Relaxed surfaces of GeNi2O4 (Fd-3m)

Miller indices refer to the conventional cell with roughly a = 8.2 Å. A slab's termination, or an adsorbate's site, needn't be the most stable one. Unless it was free, the lattice is the bulk crystal's, which may come from another functional.

A (100) slab (8 Ge, 16 Ni and 32 O atoms, net moment 2 μB), relaxed in r2SCAN+U with the first 21 atoms held:
56
Lattice="5.8261 0 0 0 5.8261 0 0 0 29.4312" pbc="T T F"
O 2.917 0 12.137
O 5.823 0 12.137
Ni 1.457 1.457 12.14
O 2.917 2.913 12.142
O 5.823 2.913 12.142
Ni 1.457 4.37 12.14
Ge 4.37 2.913 13.169
Ni 0 0 14.199
Ni 2.913 0 14.199
O 1.457 1.46 14.202
O 4.37 1.46 14.197
O 1.457 4.366 14.202
O 4.37 4.366 14.197
Ge 1.457 2.913 15.229
O 0.004 0 16.262
O 2.909 0 16.262
Ni 4.37 1.457 16.259
O 0.004 2.913 16.257
O 2.909 2.913 16.257
Ni 4.37 4.37 16.259
Ge 1.457 0 17.289
Ge 1.457 2.913 6.931
O 0.001 0 7.999
O 2.912 0 7.999
O 2.95 2.913 8.003
O 5.789 2.913 8.003
Ni 4.37 1.397 8.098
Ni 4.37 4.429 8.098
Ge 1.457 0 9.018
O 1.457 1.455 10.068
O 4.37 1.455 10.102
Ni 0.005 2.913 10.073
Ni 2.908 2.913 10.073
O 1.457 4.371 10.068
O 4.37 4.371 10.102
Ge 4.37 0 11.123
O 1.457 1.46 18.315
O 4.37 1.47 18.303
Ni 0.004 2.913 18.332
Ni 2.909 2.913 18.332
O 1.457 4.366 18.315
O 4.37 4.356 18.303
Ge 4.37 0 19.293
O 2.922 0 20.304
O 5.817 0 20.304
Ni 1.457 1.448 20.395
O 0.002 2.913 20.438
O 2.911 2.913 20.438
Ni 1.457 4.378 20.395
Ge 4.37 2.913 21.474
Ni 2.941 0 22.32
Ni 5.798 0 22.32
O 1.457 1.148 22.368
O 4.37 1.371 22.409
O 4.37 4.455 22.409
O 1.457 4.678 22.368
